Relaxed crystal structures

La7PBr12 (R-3), relaxed in r2SCAN+rVV10:
{"group": "R-3", "cell": {"a": 15.176, "c": 10.322}, "sites": [["La", "3a", 0, 0, 0], ["La", "18f", 0.0476, 0.1694, 0.3459], ["P", "3b", 0, 0, 0.5], ["Br", "18f", 0.0203, 0.5888, 0.1677], ["Br", "18f", 0.0515, 0.1847, 0.8407]]}

Ag5Cl7 (P-1), relaxed in r2SCAN+rVV10:
{"group": "P-1", "cell": {"a": 3.824, "b": 6.376, "c": 11.447, "alpha": 71.94, "beta": 79.01, "gamma": 80.02}, "sites": [["Ag", "1a", 0, 0, 0], ["Ag", "2i", 0.2095, 0.3782, 0.1785], ["Ag", "2i", 0.3142, 0.231, 0.5764], ["Cl", "1b", 0, 0, 0.5], ["Cl", "2i", 0.1833, 0.9543, 0.7857], ["Cl", "2i", 0.3644, 0.5054, 0.3602], ["Cl", "2i", 0.3474, 0.3205, 0.9431]]}

Ag5Cl7 (P-1), relaxed in r2SCAN+rVV10:
{"group": "P-1", "cell": {"a": 6.379, "b": 6.932, "c": 6.413, "alpha": 76.64, "beta": 101.61, "gamma": 85.8}, "sites": [["Ag", "1a", 0, 0, 0], ["Ag", "2i", 0.1533, 0.4283, 0.287], ["Ag", "2i", 0.7023, 0.1524, 0.424], ["Cl", "1h", 0.5, 0.5, 0.5], ["Cl", "2i", 0.3518, 0.0692, 0.2093], ["Cl", "2i", 0.2084, 0.6419, 0.9263], ["Cl", "2i", 0.0772, 0.2137, 0.6416]]}
